Relaxed structures from a DFT study of the asymmetric 61.9° grain boundary (1 -5 5)/(-7 -1 1) (Σ17) in fluorite AuAl2

They can include metastable forms and reference structures, such as a clean host or a free molecule. Learned potentials proposed many of the starting structures, and made any amorphous part.

A form of the boundary (144 Al and 72 Au atoms), relaxed in r2SCAN:
216
Lattice="8.5024 0 -0.0049 2.1256 15.1798 -0.0169 3.8943 -0.2084 30.5282" pbc="T T T"
Al 4.261 1.474 0.201
Al 8.508 1.468 0.2
Au 2.125 2.972 0.37
Au 6.385 2.976 0.363
Al 4.258 4.456 0.582
Al 8.508 4.467 0.586
Al 4.246 7.457 1.014
Al 8.503 7.452 1.01
Au 2.125 8.949 1.322
Au 6.376 8.945 1.301
Al 8.498 10.432 1.544
Al 4.248 10.438 1.564
Al 8.511 13.377 1.943
Al 4.264 13.37 1.959
Au 10.645 14.85 2.125
Au 6.397 14.859 2.11
Al 2.139 1.158 2.24
Al 6.397 1.169 2.244
Al 2.137 4.168 2.665
Al 6.398 4.175 2.664
Au 4.242 5.664 2.88
Au 8.506 5.673 2.895
Al 6.377 7.137 3.147
Al 2.131 7.159 3.186
Al 6.359 10.122 3.632
Al 2.121 10.123 3.67
Au 4.258 11.636 3.919
Au 8.503 11.633 3.873
Al 6.362 13.14 4.074
Al 10.614 13.13 4.118
Al 8.539 0.83 4.432
Al 4.303 0.866 4.397
Au 2.19 2.332 4.523
Au 6.471 2.356 4.532
Al 4.337 3.809 4.659
Al 8.616 3.848 4.709
Al 4.266 6.819 5.185
Al 8.549 6.834 5.207
Au 6.357 8.289 5.482
Au 2.115 8.329 5.558
Al 8.384 9.846 5.743
Al 4.188 9.838 5.807
Al 8.348 12.792 6.179
Al 4.117 12.797 6.258
Au 6.264 14.354 6.428
Al 1.992 0.641 6.477
Al 6.284 0.646 6.471
Au 10.503 14.288 6.517
Al 2.53 3.502 6.81
Al 6.848 3.494 6.845
Au 4.632 4.903 6.94
Au 8.917 5.009 7.049
Al 6.705 6.43 7.289
Al 2.662 6.529 7.438
Al 5.817 9.106 7.934
Al 9.807 9.128 7.935
Au 7.683 11.044 7.979
Au 5.012 2.347 8.233
Al 3.504 11.007 8.243
Au 9.244 2.358 8.25
Al 5.61 12.94 8.577
Al 9.428 13.062 8.667
Al 9.021 6.758 8.927
Al 11.38 15.108 9.026
Al 5.025 -0.03 9.054
Au 4.897 6.749 9.101
Al 2.883 2.038 9.596
Al 7.137 2.06 9.62
Au 9.878 10.808 9.833
Au 5.467 10.746 9.898
Al 4.948 4.274 9.956
Al 9.203 4.279 9.979
Al 2.771 6.317 10.441
Al 7.031 6.296 10.521
Au 5.035 14.784 10.502
Au 9.274 14.84 10.56
Al 5.18 8.423 10.933
Al 9.443 8.457 10.894
Al 3.315 10.48 11.346
Al 7.576 10.496 11.258
Au 2.839 3.893 11.42
Au 7.09 3.891 11.447
Al 5.25 12.535 11.74
Al 9.504 12.531 11.721
Al 11.456 14.594 12.042
Al 7.186 14.598 12.068
Au 7.313 8.104 12.35
Al 2.912 1.46 12.45
Au 3.03 8.087 12.357
Al 7.167 1.475 12.477
Al 4.98 3.588 12.921
Al 9.246 3.582 12.935
Au 7.378 12.252 13.19
Au 11.619 12.258 13.204
Al 2.938 5.67 13.347
Al 7.204 5.681 13.366
Al 5.161 7.778 13.809
Al 9.403 7.768 13.833
Au 5.044 1.2 13.946
Au 9.305 1.19 13.941
Al 7.323 9.876 14.24
Al 11.564 9.872 14.258
Al 5.232 11.967 14.674
Al 9.48 11.956 14.681
Au 5.063 5.378 14.81
Au 9.316 5.37 14.829
Al 7.312 14.031 15.093
Al 11.564 14.031 15.096
Al 2.941 0.908 15.434
Al 7.193 0.909 15.437
Au 5.189 9.569 15.701
Au 9.442 9.562 15.72
Al 5.025 2.984 15.849
Al 9.273 2.973 15.857
Al 2.941 5.068 16.272
Al 7.182 5.064 16.29
Au 5.2 13.75 16.589
Au 9.461 13.74 16.584
Al 5.102 7.172 16.698
Al 9.343 7.162 16.721
Al 7.301 9.259 17.164
Al 11.567 9.27 17.183
Au 2.886 2.682 17.326
Au 7.127 2.688 17.34
Al 5.258 11.358 17.595
Al 9.524 11.352 17.609
Al 7.338 13.465 18.053
Al 11.593 13.48 18.08
Au 7.192 6.836 18.181
Au 11.475 6.853 18.173
Al 3.049 0.346 18.488
Al 7.318 0.342 18.462
Al 5.001 2.409 18.809
Al 9.255 2.405 18.79
Au 7.415 11.049 19.083
Au 11.666 11.047 19.11
Al 11.189 4.46 19.184
Al 6.928 4.444 19.272
Al 5.062 6.483 19.636
Al 9.324 6.517 19.597
Au 5.231 0.1 19.971
Au 9.47 0.156 20.028
Al 7.474 8.644 20.009
Al 11.734 8.623 20.089
Au 9.038 4.194 20.632
Al 5.302 10.661 20.551
Al 9.557 10.666 20.575
Au 4.627 4.132 20.697
Al 7.368 12.88 20.91
Al 11.622 12.902 20.934
Au 9.608 8.19 21.429
Al 5.25 15.012 21.487
Al 9.48 14.97 21.477
Al 5.483 8.182 21.603
Al 5.077 1.878 21.863
Al 8.895 2 21.953
Al 11.001 3.932 22.287
Au 5.261 12.582 22.28
Au 9.493 12.593 22.297
Au 6.822 3.896 22.551
Al 4.697 5.812 22.595
Al 8.688 5.834 22.596
Al 11.843 8.411 23.092
Al 7.8 8.51 23.241
Au 5.587 9.931 23.481
Au 9.873 10.037 23.59
Al 7.657 11.446 23.685
Al 11.975 11.438 23.72
Au 4.002 0.652 24.013
Au 8.241 0.586 24.103
Al 8.221 14.294 24.059
Al 12.513 14.298 24.053
Al 10.388 2.143 24.272
Al 6.157 2.148 24.352
Al 10.317 5.102 24.723
Al 6.121 5.094 24.787
Au 12.39 6.611 24.972
Au 8.148 6.651 25.048
Al 5.956 8.106 25.323
Al 10.239 8.121 25.346
Al 5.889 11.092 25.821
Al 10.168 11.131 25.871
Au 8.034 12.583 25.998
Au 12.314 12.608 26.007
Al 5.966 14.11 26.099
Al 10.202 14.074 26.133
Al 3.891 1.81 26.412
Al 8.143 1.8 26.456
Au 10.247 3.304 26.611
Au 6.002 3.307 26.657
Al 8.146 4.818 26.898
Al 12.384 4.817 26.86
Al 12.374 7.781 27.344
Al 8.128 7.803 27.384
Au 5.999 9.267 27.636
Au 10.263 9.276 27.65
Al 8.107 10.765 27.866
Al 12.367 10.772 27.865
Al 8.108 13.77 28.287
Al 12.366 13.782 28.29
Au 3.86 0.09 28.405
Au 8.108 0.08 28.42
Al 5.994 1.563 28.588
Al 10.241 1.57 28.571
Al 6.007 4.507 28.986
Al 10.257 4.501 28.966
Au 8.129 5.995 29.229
Au 12.38 5.991 29.208
Al 6.002 7.488 29.52
Al 10.259 7.483 29.516
Al 5.997 10.472 29.944
Al 10.247 10.484 29.948
Au 8.12 11.964 30.167
Au 12.38 11.967 30.16
Al 5.997 13.471 30.33
Al 10.244 13.466 30.33

A form of the boundary (144 Al and 72 Au atoms), relaxed in r2SCAN:
216
Lattice="8.5024 0 -0.0062 2.1256 15.1798 0.0061 3.9183 0.0342 30.5034" pbc="T T T"
Al 5.317 9.063 0.206
Al 9.567 9.074 0.21
Au 3.19 10.568 0.398
Au 7.435 10.573 0.385
Al 5.313 12.061 0.596
Al 9.569 12.056 0.606
Al 5.308 15.049 1.016
Al 9.56 15.04 1.023
Au 5.313 1.348 1.306
Au 1.055 1.356 1.299
Al 3.183 2.835 1.527
Al 7.43 2.845 1.527
Al 3.2 5.786 1.926
Al 7.442 5.787 1.921
Au 5.329 7.266 2.116
Au 9.585 7.267 2.098
Al 3.205 8.756 2.271
Al 7.454 8.751 2.25
Al 3.199 11.768 2.693
Al 7.444 11.78 2.673
Au 5.299 13.275 2.898
Au 9.553 13.264 2.911
Al 7.44 14.749 3.189
Al 3.175 14.757 3.18
Al 1.034 2.533 3.635
Al 5.293 2.524 3.639
Au 3.182 4.032 3.851
Au 7.42 4.043 3.862
Al 9.534 5.531 4.035
Al 5.291 5.543 4.088
Al 5.349 8.426 4.42
Al 9.613 8.463 4.379
Au 7.502 9.943 4.529
Au 3.27 9.936 4.573
Al 5.405 11.445 4.702
Al 9.656 11.419 4.705
Al 9.587 14.405 5.233
Al 5.31 14.467 5.191
Au 1.019 0.747 5.533
Au 5.292 0.731 5.545
Al 3.08 2.267 5.757
Al 7.325 2.289 5.767
Al 3.004 5.194 6.143
Al 7.283 5.203 6.205
Au 9.375 6.731 6.314
Au 5.177 6.707 6.486
Al 3.073 8.192 6.525
Al 7.28 8.268 6.489
Al 7.755 11.138 6.814
Al 3.707 11.058 6.901
Au 9.97 12.47 7.03
Au 5.701 12.633 6.965
Al 3.622 14.11 7.397
Al 7.942 14.115 7.446
Al 4.496 1.515 7.936
Al 8.692 1.475 7.934
Al 10.044 10.05 7.997
Al 2.378 3.462 8.171
Al 6.633 3.519 8.201
Au 5.924 10.001 8.277
Al 8.646 5.686 8.645
Al 3.915 5.758 8.653
Au 10.431 7.695 8.861
Al 6.068 7.56 9.022
Au 5.984 14.439 9.105
Au 10.219 14.398 9.102
Al 3.741 9.75 9.579
Au 8.735 3.32 9.72
Au 4.465 3.373 9.718
Al 8.074 9.753 9.654
Al 10.281 11.934 9.956
Al 6.011 11.979 9.961
Al 3.893 14.03 10.468
Al 8.139 14.037 10.485
Au 8.165 7.366 10.596
Au 4.056 7.406 10.685
Al 4.122 1.018 10.875
Al 8.365 0.99 10.875
Al 2.234 3.04 11.239
Al 6.48 3.041 11.224
Au 3.902 11.609 11.436
Au 8.158 11.615 11.442
Al 4.227 5.034 11.687
Al 8.475 5.03 11.669
Al 10.366 7.17 12.037
Al 6.151 7.149 12.124
Au 1.977 0.662 12.325
Au 6.23 0.671 12.326
Al 3.983 9.234 12.523
Al 8.232 9.206 12.501
Al 6.052 11.313 12.926
Al 10.301 11.319 12.938
Au 10.589 4.794 13.146
Au 6.34 4.777 13.156
Al 4.006 13.424 13.337
Al 8.26 13.43 13.343
Al 4.097 0.34 13.795
Al 8.345 0.34 13.801
Au 6.117 8.945 13.983
Au 10.359 8.935 13.965
Al 6.275 2.418 14.242
Al 10.524 2.423 14.237
Al 4.189 4.498 14.637
Al 8.445 4.491 14.631
Au 6.125 13.116 14.795
Au 10.381 13.117 14.804
Al 10.524 6.569 15.048
Al 6.268 6.568 15.054
Al 4 8.66 15.458
Al 8.256 8.661 15.452
Au 4.144 2.112 15.703
Au 8.4 2.114 15.711
Al 6.079 10.738 15.875
Al 10.335 10.731 15.869
Al 4 12.807 16.27
Al 8.249 12.811 16.265
Au 4.165 6.294 16.541
Au 8.407 6.284 16.523
Al 6.179 14.889 16.705
Al 10.427 14.889 16.711
Al 6.264 1.799 17.164
Al 10.518 1.806 17.169
Au 3.935 10.435 17.361
Au 8.184 10.452 17.351
Al 4.223 3.911 17.568
Al 8.473 3.916 17.58
Al 6.292 6.023 18.005
Al 10.541 5.995 17.983
Au 8.294 14.559 18.18
Au 12.547 14.567 18.182
Al 8.373 8.081 18.382
Al 4.158 8.059 18.47
Al 6.049 10.199 18.837
Al 10.297 10.195 18.819
Au 6.366 3.615 19.065
Au 10.622 3.621 19.07
Al 8.044 12.188 19.283
Al 12.29 12.189 19.267
Al 6.159 14.24 19.631
Al 10.402 14.211 19.631
Au 10.468 7.824 19.821
Au 6.36 7.863 19.911
Al 6.385 1.193 20.021
Al 10.631 1.2 20.038
Al 4.243 3.295 20.55
Al 8.513 3.251 20.545
Au 5.789 11.91 20.786
Au 10.059 11.856 20.789
Al 6.45 5.476 20.853
Al 10.783 5.479 20.927
Au 4.305 0.831 21.404
Au 8.54 0.79 21.401
Al 8.456 7.669 21.484
Au 4.093 7.534 21.645
Al 5.878 9.543 21.862
Al 10.609 9.472 21.853
Au 8.6 5.229 22.229
Al 7.891 11.71 22.305
Al 12.146 11.767 22.336
Al 4.48 5.18 22.509
Al 10.028 13.715 22.57
Al 5.832 13.754 22.572
Al 6.582 1.115 23.06
Al 10.902 1.12 23.109
Au 8.823 2.597 23.541
Au 4.554 2.759 23.477
Al 10.817 4.172 23.605
Al 6.769 4.092 23.693
Al 7.244 6.961 24.018
Al 11.451 7.037 23.981
Au 9.347 8.523 24.02
Au 5.149 8.498 24.192
Al 7.241 10.027 24.301
Al 11.52 10.035 24.364
Al 7.2 12.941 24.739
Al 11.444 12.963 24.749
Au 9.232 14.498 24.961
Au 13.506 14.483 24.973
Al 4.937 0.825 25.273
Al 9.215 0.762 25.315
Al 4.868 3.811 25.801
Al 9.119 3.784 25.804
Au 11.254 5.293 25.933
Au 7.022 5.287 25.977
Al 4.911 6.766 26.127
Al 9.175 6.803 26.086
Al 9.233 9.687 26.419
Al 4.991 9.698 26.472
Au 7.104 11.186 26.645
Au 11.342 11.197 26.655
Al 9.231 12.705 26.867
Al 13.49 12.696 26.871
Al 7.085 0.48 27.317
Al 11.349 0.473 27.326
Au 4.971 1.966 27.595
Au 9.225 1.954 27.608
Al 7.08 3.45 27.833
Al 11.325 3.461 27.813
Al 11.319 6.474 28.236
Al 7.07 6.478 28.256
Au 4.939 7.963 28.408
Au 9.195 7.964 28.39
Al 7.082 9.442 28.586
Al 11.324 9.443 28.58
Al 7.094 12.385 28.979
Al 11.341 12.395 28.979
Au 9.211 13.882 29.2
Au 13.469 13.873 29.208
Al 4.965 0.189 29.483
Al 9.216 0.18 29.491
Al 4.956 3.173 29.9
Al 9.211 3.168 29.91
Au 7.089 4.656 30.121
Au 11.334 4.661 30.108
Al 4.958 6.155 30.297
Al 9.207 6.167 30.3
